Relaxed structures from a DFT study of the reaction CHCHC* → CHC* + CH* on Rh(111) precovered with 7.9 O per nm²

They can include metastable forms and reference structures, such as a clean host or a free molecule. Learned potentials proposed many of the starting structures, and made any amorphous part.

A slab (O8Rh64), relaxed in rev-vdW-DF2 with the first 32 atoms held:
72
Lattice="10.7803 0 0 -5.3901 9.336 0 0 0 22.5" pbc="T T F"
Rh 0 1.556 6
Rh 2.695 1.556 6
Rh 5.39 1.556 6
Rh 8.085 1.556 6
Rh -1.347 3.89 6
Rh 1.347 3.89 6
Rh 4.043 3.89 6
Rh 6.738 3.89 6
Rh -2.695 6.224 6
Rh 0 6.224 6
Rh 2.695 6.224 6
Rh 5.39 6.224 6
Rh -4.043 8.558 6
Rh -1.348 8.558 6
Rh 1.348 8.558 6
Rh 4.043 8.558 6
Rh 1.347 0.778 8.2
Rh 4.043 0.778 8.2
Rh 6.738 0.778 8.2
Rh 9.433 0.778 8.2
Rh 0 3.112 8.2
Rh 2.695 3.112 8.2
Rh 5.39 3.112 8.2
Rh 8.085 3.112 8.2
Rh -1.347 5.446 8.2
Rh 1.347 5.446 8.2
Rh 4.043 5.446 8.2
Rh 6.738 5.446 8.2
Rh -2.695 7.78 8.2
Rh 0 7.78 8.2
Rh 2.695 7.78 8.2
Rh 5.39 7.78 8.2
Rh 5.389 0.004 10.336
Rh 5.392 4.662 10.338
Rh 0.002 0.003 10.362
Rh -1.35 2.336 10.382
Rh 1.341 2.342 10.377
Rh 4.054 2.347 10.377
Rh 6.753 2.342 10.383
Rh -2.68 4.66 10.367
Rh 0.005 4.678 10.362
Rh 2.687 4.663 10.362
Rh -1.348 6.997 10.386
Rh 1.351 7.008 10.405
Rh 4.043 6.998 10.386
Rh 6.737 6.992 10.387
Rh -2.685 9.333 10.359
Rh 2.684 9.325 10.364
Rh 2.754 1.547 12.516
Rh -3.992 8.595 12.519
Rh 0.05 1.504 12.636
Rh 5.359 1.651 12.582
Rh 4.027 3.852 12.595
Rh 6.742 3.897 12.593
Rh -2.749 6.264 12.642
Rh 2.74 6.291 12.642
Rh 4.059 8.546 12.571
Rh -1.413 8.615 12.586
Rh 8.074 1.601 12.658
Rh -1.358 3.838 12.675
Rh 1.367 3.844 12.652
Rh 5.388 6.274 12.653
Rh 1.325 8.613 12.693
Rh -0.024 6.271 12.755
O 9.463 0.672 13.847
O -1.431 5.436 13.849
O 1.43 5.448 13.832
O 4.058 5.377 13.841
O 6.644 0.913 13.866
O 0.052 3.037 13.87
O 6.708 5.408 13.856
O -0.129 7.93 13.87
